Relaxed structures: R-3m Sb2Te3(0001) on Fm-3m Mg2Sn(111)

4 cells of Sb2Te3(0001) on 3 of Mg2Sn(111), with [11-20] along [1-21]; the film is strained by −3.6% and −3.6% in the plane and +3.8% along its normal. The learned potential PET-MAD placed the film on the substrate, for up to three pairs of terminations. DFT then relaxed up to 6 Å on each side of the interface, with the rest of the substrate held and the rest of the film rigid, and the same atoms of each slab alone.

The interface (36 Mg, 24 Sb, 18 Sn and 36 Te atoms), relaxed in r2SCAN+rVV10:
114
Lattice="0 8.2516 0 -7.1461 -4.1258 0 0 0 67.2" pbc="T T F"
Mg -4.762 -0.001 7.083
Mg -7.144 4.125 7.083
Mg -2.38 4.125 7.083
Sn -2.382 1.374 7.733
Sn -4.764 5.499 7.733
Sn 0 5.499 7.733
Mg -7.143 -1.377 8.822
Mg -4.761 2.749 8.822
Mg -2.379 6.875 8.822
Mg -7.143 1.374 10.706
Mg -2.379 1.374 10.706
Mg -4.761 5.5 10.706
Sn -2.382 -1.375 11.712
Sn -4.764 2.75 11.712
Sn 0 2.751 11.712
Mg -4.764 0 12.684
Mg 0 0 12.684
Mg -2.382 4.126 12.684
Mg -2.382 -1.375 14.629
Mg -4.764 2.75 14.629
Mg 0 2.751 14.629
Sn -4.764 0 15.601
Sn 0 0 15.601
Sn -2.382 4.126 15.601
Mg -4.764 -2.751 16.574
Mg -2.382 1.375 16.574
Mg 0 5.501 16.574
Mg -4.764 0 18.519
Mg 0 0 18.519
Mg -2.382 4.126 18.519
Sn -4.764 -2.751 19.491
Sn -2.382 1.375 19.491
Sn 0 5.501 19.491
Mg -2.382 -1.375 20.464
Mg -4.764 2.75 20.464
Mg 0 2.751 20.464
Mg -4.764 -2.751 22.409
Mg -2.382 1.375 22.409
Mg 0 5.501 22.409
Sn -2.382 -1.375 23.381
Sn -4.764 2.75 23.381
Sn 0 2.75 23.381
Mg -4.766 0.006 24.389
Mg -7.142 4.123 24.388
Mg -2.387 4.122 24.381
Mg -7.14 -1.383 26.341
Mg -4.758 2.739 26.307
Mg -2.375 6.87 26.339
Sn -4.756 0.005 27.33
Sn -7.127 4.104 27.335
Sn -2.388 4.114 27.314
Mg -7.124 1.366 28.212
Mg -2.389 1.38 28.199
Mg -4.756 5.476 28.196
Te -4.769 -1.43 30.847
Te -1.242 0.68 30.84
Te -1.191 4.808 30.841
Te -4.779 2.719 30.879
Sb -0.001 2.742 32.632
Sb -3.52 0.738 32.694
Sb -7.144 2.658 32.683
Sb -3.663 4.828 32.704
Te -5.963 -3.438 34.696
Te -5.99 0.675 34.69
Te -2.384 2.718 34.696
Te -2.396 6.858 34.74
Sb -4.776 -1.388 36.78
Sb -1.203 0.675 36.78
Sb -4.776 2.738 36.78
Sb -1.203 4.801 36.78
Te -3.589 0.672 38.546
Te -0.016 2.734 38.546
Te -3.589 4.798 38.546
Te -0.016 6.86 38.546
Te -5.968 0.673 41.689
Te -2.395 2.736 41.689
Te -5.968 4.799 41.689
Te -2.395 6.862 41.689
Sb -4.776 -1.39 43.451
Sb -1.203 0.672 43.451
Sb -4.776 2.735 43.451
Sb -1.203 4.798 43.451
Te -3.586 0.672 45.504
Te -0.013 2.735 45.504
Te -3.586 4.798 45.504
Te -0.013 6.861 45.504
Sb -5.967 0.675 47.555
Sb -2.394 2.738 47.555
Sb -5.967 4.801 47.555
Sb -2.394 6.864 47.555
Te -4.78 -1.391 49.321
Te -1.207 0.672 49.321
Te -4.78 2.734 49.321
Te -1.207 4.798 49.321
Te -3.586 0.673 52.464
Te -0.013 2.736 52.464
Te -3.586 4.799 52.464
Te -0.013 6.862 52.464
Sb -5.967 0.672 54.226
Sb -2.394 2.735 54.226
Sb -5.967 4.798 54.226
Sb -2.394 6.861 54.226
Te -4.779 -1.39 56.271
Te -1.206 0.673 56.271
Te -4.779 2.736 56.271
Te -1.206 4.799 56.271
Sb -3.586 0.676 58.32
Sb -0.013 2.739 58.32
Sb -3.586 4.802 58.32
Sb -0.013 6.865 58.32
Te -5.973 0.67 60.083
Te -2.4 2.733 60.083
Te -5.973 4.796 60.083
Te -2.4 6.859 60.083

The strained slab of R-3m Sb2Te3(0001) alone (24 Sb and 36 Te atoms), relaxed in r2SCAN+rVV10:
60
Lattice="0 8.2516 0 -7.1461 -4.1258 0 0 0 43.2" pbc="T T F"
Te -4.785 -1.39 7.023
Te -1.212 0.675 7.022
Te -4.785 2.736 7.022
Te -1.21 4.8 7.024
Sb -3.589 0.674 8.781
Sb -0.016 2.736 8.782
Sb -3.589 4.798 8.781
Sb -0.015 6.865 8.781
Te -5.978 -3.452 10.832
Te -2.404 -1.388 10.83
Te -5.977 0.677 10.831
Te -2.405 2.738 10.831
Sb -4.783 -1.386 12.875
Sb -1.21 0.677 12.875
Sb -4.783 2.74 12.875
Sb -1.21 4.803 12.875
Te -3.596 0.674 14.641
Te -0.023 2.737 14.641
Te -3.596 4.8 14.641
Te -0.023 6.863 14.641
Te -5.975 -3.45 17.784
Te -2.402 -1.387 17.784
Te -5.975 0.676 17.784
Te -2.402 2.739 17.784
Sb -4.783 -1.388 19.546
Sb -1.21 0.675 19.546
Sb -4.783 2.738 19.546
Sb -1.21 4.801 19.546
Te -3.593 0.675 21.599
Te -0.02 2.737 21.599
Te -3.593 4.8 21.599
Te -0.02 6.863 21.599
Sb -5.974 -3.449 23.65
Sb -2.401 -1.386 23.65
Sb -5.974 0.677 23.65
Sb -2.401 2.74 23.65
Te -4.787 -1.389 25.416
Te -1.214 0.674 25.416
Te -4.787 2.737 25.416
Te -1.214 4.8 25.416
Te -3.593 0.676 28.559
Te -0.02 2.739 28.559
Te -3.593 4.801 28.559
Te -0.02 6.864 28.559
Sb -5.974 0.675 30.321
Sb -2.401 2.738 30.321
Sb -5.974 4.8 30.321
Sb -2.401 6.863 30.321
Te -4.786 -1.388 32.366
Te -1.213 0.675 32.366
Te -4.786 2.738 32.366
Te -1.213 4.801 32.366
Sb -3.593 0.678 34.415
Sb -0.02 2.741 34.415
Sb -3.593 4.804 34.415
Sb -0.02 6.867 34.415
Te -5.98 0.672 36.178
Te -2.407 2.735 36.178
Te -5.98 4.798 36.178
Te -2.407 6.861 36.178
